Relaxed crystal structures

BaCu2P4 (I4/mmm), relaxed in r2SCAN+rVV10:
{"group": "I4/mmm", "cell": {"a": 6.598, "c": 6.028}, "sites": [["Ba", "2a", 0, 0, 0], ["Cu", "4d", 0, 0.5, 0.25], ["P", "8j", 0.2606, 0.5, 0]]}

BaCuInP2 (I-4m2), relaxed in r2SCAN+rVV10:
{"group": "I-4m2", "cell": {"a": 4.049, "c": 13.501}, "sites": [["Ba", "2a", 0, 0, 0], ["Cu", "2c", 0, 0.5, 0.25], ["In", "2d", 0, 0.5, 0.75], ["P", "4e", 0, 0, 0.3665]]}

BaAgInP2 (I-4m2), relaxed in r2SCAN+rVV10:
{"group": "I-4m2", "cell": {"a": 4.172, "c": 13.604}, "sites": [["Ba", "2a", 0, 0, 0], ["Ag", "2c", 0, 0.5, 0.25], ["In", "2d", 0, 0.5, 0.75], ["P", "4e", 0, 0, 0.3725]]}

BaAgP (P-6m2), relaxed in r2SCAN+rVV10:
{"group": "P-6m2", "cell": {"a": 4.443, "c": 4.521}, "sites": [["Ba", "1a", 0, 0, 0], ["Ag", "1d", "1/3", "2/3", 0.5], ["P", "1f", "2/3", "1/3", 0.5]]}

NaBa2AgP2 (P-6m2), relaxed in r2SCAN+rVV10:
{"group": "P-6m2", "cell": {"a": 4.654, "c": 8.568}, "sites": [["Ba", "2g", 0, 0, 0.2483], ["Ag", "1c", "1/3", "2/3", 0], ["P", "1e", "2/3", "1/3", 0], ["Na", "1f", "2/3", "1/3", 0.5], ["P", "1d", "1/3", "2/3", 0.5]]}

Ra2BaAg3P3 (P-62m), relaxed in r2SCAN+rVV10:
{"group": "P-62m", "cell": {"a": 7.761, "c": 4.627}, "sites": [["Ba", "1a", 0, 0, 0], ["Ra", "2c", "1/3", "2/3", 0], ["Ag", "3g", 0.3315, 0, 0.5], ["P", "3g", 0.669, 0, 0.5]]}

Na3Ra2BaP3 (P63/mcm), relaxed in r2SCAN+rVV10:
{"group": "P6_3/mcm", "cell": {"a": 8.473, "c": 8.529}, "sites": [["Ba", "2b", 0, 0, 0], ["Ra", "4d", "1/3", "2/3", 0], ["Na", "6g", 0.3329, 0, 0.25], ["P", "6g", 0.67, 0, 0.25]]}

Ra2BaAg3P3 (P-62m), relaxed in r2SCAN:
{"group": "P-62m", "cell": {"a": 7.801, "c": 4.662}, "sites": [["Ba", "1a", 0, 0, 0], ["Ra", "2c", "1/3", "2/3", 0], ["Ag", "3g", 0.3314, 0, 0.5], ["P", "3g", 0.6691, 0, 0.5]]}
